Relaxed structures: ScFeGa3

In ScFeGa3, one Ga atom in 18 (10-fold site) was replaced by Si or Zn. All runs used one cell of 30 atoms, in which the atoms and the lattice relaxed.

ScFeGa3 (Pm-3m), spin-polarized, relaxed in r2SCAN:
{"group": "Pm-3m", "cell": {"a": 6.111}, "sites": [["Fe", "3d", 0, 0, 0.5], ["Ga", "1b", 0.5, 0.5, 0.5], ["Ga", "8g", 0.2138, 0.2138, 0.2138], ["Sc", "3c", 0, 0.5, 0.5]]}

ScFeGa3 (Pm-3m), spin-polarized, relaxed in PBEsol:
{"group": "Pm-3m", "cell": {"a": 6.051}, "sites": [["Fe", "3d", 0, 0, 0.5], ["Ga", "1b", 0.5, 0.5, 0.5], ["Ga", "8g", 0.2154, 0.2154, 0.2154], ["Sc", "3c", 0, 0.5, 0.5]]}

ScFeGa3 (Pm-3m), spin-polarized, relaxed in r2SCAN+rVV10:
{"group": "Pm-3m", "cell": {"a": 6.087}, "sites": [["Fe", "3d", 0, 0, 0.5], ["Ga", "1b", 0.5, 0.5, 0.5], ["Ga", "8g", 0.214, 0.214, 0.214], ["Sc", "3c", 0, 0.5, 0.5]]}

Si substituting for Ga (10-fold site) in ScFeGa3 (Pm-3m), 1 in 18, spin-polarized, relaxed in r2SCAN:
{"group": "R3m", "cell": {"a": 8.6, "c": 21.282}, "sites": [["Fe", "9b", 0.0003, 0.5002, 0.7501], ["Fe", "9b", 0.1718, 0.3437, 0.5817], ["Ga", "3a", 0, 0, 0.1113], ["Ga", "3a", 0, 0, 0.249], ["Ga", "3a", 0, 0, 0.3905], ["Ga", "3a", 0, 0, 0.6039], ["Ga", "3a", 0, 0, 0.7464], ["Ga", "9b", 0.0434, 0.5217, 0.6315], ["Ga", "9b", 0.0563, 0.5281, 0.1308], ["Ga", "9b", 0.1867, 0.3734, 0.2027], ["Ga", "9b", 0.1928, 0.3856, 0.7029], ["Sc", "9b", 0.019, 0.5095, 0.4988], ["Sc", "9b", 0.1698, 0.3396, 0.3342], ["Si", "3a", 0, 0, 0.9005]]}

Si substituting for Ga (10-fold site) in ScFeGa3 (Pm-3m), 1 in 18, spin-polarized, relaxed in PBEsol:
{"group": "R3m", "cell": {"a": 8.518, "c": 21.007}, "sites": [["Fe", "9b", 0.0002, 0.5001, 0.7501], ["Fe", "9b", 0.1724, 0.3447, 0.5819], ["Ga", "3a", 0, 0, 0.1126], ["Ga", "3a", 0, 0, 0.2501], ["Ga", "3a", 0, 0, 0.3881], ["Ga", "3a", 0, 0, 0.6033], ["Ga", "3a", 0, 0, 0.7475], ["Ga", "9b", 0.0365, 0.5183, 0.6306], ["Ga", "9b", 0.0582, 0.5291, 0.1312], ["Ga", "9b", 0.1837, 0.3674, 0.2035], ["Ga", "9b", 0.1938, 0.3876, 0.7024], ["Sc", "9b", 0.0209, 0.5104, 0.4972], ["Sc", "9b", 0.1729, 0.3458, 0.336], ["Si", "3a", 0, 0, 0.8998]]}

Si substituting for Ga (10-fold site) in ScFeGa3 (Pm-3m), 1 in 18, spin-polarized, relaxed in r2SCAN+rVV10:
{"group": "R3m", "cell": {"a": 8.567, "c": 21.183}, "sites": [["Fe", "9b", 0.0003, 0.5001, 0.7501], ["Fe", "9b", 0.1717, 0.3435, 0.5818], ["Ga", "3a", 0, 0, 0.1114], ["Ga", "3a", 0, 0, 0.2492], ["Ga", "3a", 0, 0, 0.3902], ["Ga", "3a", 0, 0, 0.6039], ["Ga", "3a", 0, 0, 0.7467], ["Ga", "9b", 0.0421, 0.5211, 0.6313], ["Ga", "9b", 0.0567, 0.5283, 0.1309], ["Ga", "9b", 0.1863, 0.3727, 0.2029], ["Ga", "9b", 0.1932, 0.3864, 0.7027], ["Sc", "9b", 0.0187, 0.5094, 0.4985], ["Sc", "9b", 0.1703, 0.3406, 0.3346], ["Si", "3a", 0, 0, 0.9004]]}

Zn substituting for Ga (10-fold site) in ScFeGa3 (Pm-3m), 1 in 18, spin-polarized, relaxed in r2SCAN:
{"group": "R3m", "cell": {"a": 8.713, "c": 21.281}, "sites": [["Fe", "9b", 0.0037, 0.5019, 0.2505], ["Fe", "9b", 0.1669, 0.3338, 0.0828], ["Ga", "3a", 0, 0, 0.1046], ["Ga", "3a", 0, 0, 0.2504], ["Ga", "3a", 0, 0, 0.3947], ["Ga", "3a", 0, 0, 0.6109], ["Ga", "3a", 0, 0, 0.7538], ["Ga", "9b", 0.0385, 0.5193, 0.1307], ["Ga", "9b", 0.055, 0.5275, 0.6302], ["Ga", "9b", 0.1868, 0.3735, 0.703], ["Ga", "9b", 0.1922, 0.3844, 0.2017], ["Sc", "9b", 0.0083, 0.5041, 0.9983], ["Sc", "9b", 0.1717, 0.3435, 0.835], ["Zn", "3a", 0, 0, 0.8889]]}

Zn substituting for Ga (10-fold site) in ScFeGa3 (Pm-3m), 1 in 18, spin-polarized, relaxed in PBEsol:
{"group": "R3m", "cell": {"a": 8.562, "c": 20.919}, "sites": [["Fe", "9b", 0.0049, 0.5025, 0.2507], ["Fe", "9b", 0.1667, 0.3334, 0.0829], ["Ga", "3a", 0, 0, 0.1049], ["Ga", "3a", 0, 0, 0.2499], ["Ga", "3a", 0, 0, 0.3949], ["Ga", "3a", 0, 0, 0.6107], ["Ga", "3a", 0, 0, 0.7528], ["Ga", "9b", 0.0377, 0.5189, 0.1303], ["Ga", "9b", 0.0593, 0.5297, 0.6307], ["Ga", "9b", 0.1855, 0.371, 0.7035], ["Ga", "9b", 0.193, 0.386, 0.2015], ["Sc", "9b", 0.0106, 0.5053, 0.9975], ["Sc", "9b", 0.1717, 0.3435, 0.8357], ["Zn", "3a", 0, 0, 0.8881]]}

Zn substituting for Ga (10-fold site) in ScFeGa3 (Pm-3m), 1 in 18, spin-polarized, relaxed in r2SCAN+rVV10:
{"group": "R3m", "cell": {"a": 8.674, "c": 21.189}, "sites": [["Fe", "9b", 0.0036, 0.5018, 0.2505], ["Fe", "9b", 0.1668, 0.3337, 0.0828], ["Ga", "3a", 0, 0, 0.1044], ["Ga", "3a", 0, 0, 0.2504], ["Ga", "3a", 0, 0, 0.3951], ["Ga", "3a", 0, 0, 0.6111], ["Ga", "3a", 0, 0, 0.7536], ["Ga", "9b", 0.0385, 0.5192, 0.1306], ["Ga", "9b", 0.0555, 0.5277, 0.6304], ["Ga", "9b", 0.1867, 0.3733, 0.7031], ["Ga", "9b", 0.1924, 0.3848, 0.2016], ["Sc", "9b", 0.0087, 0.5044, 0.9983], ["Sc", "9b", 0.1717, 0.3435, 0.835], ["Zn", "3a", 0, 0, 0.8887]]}
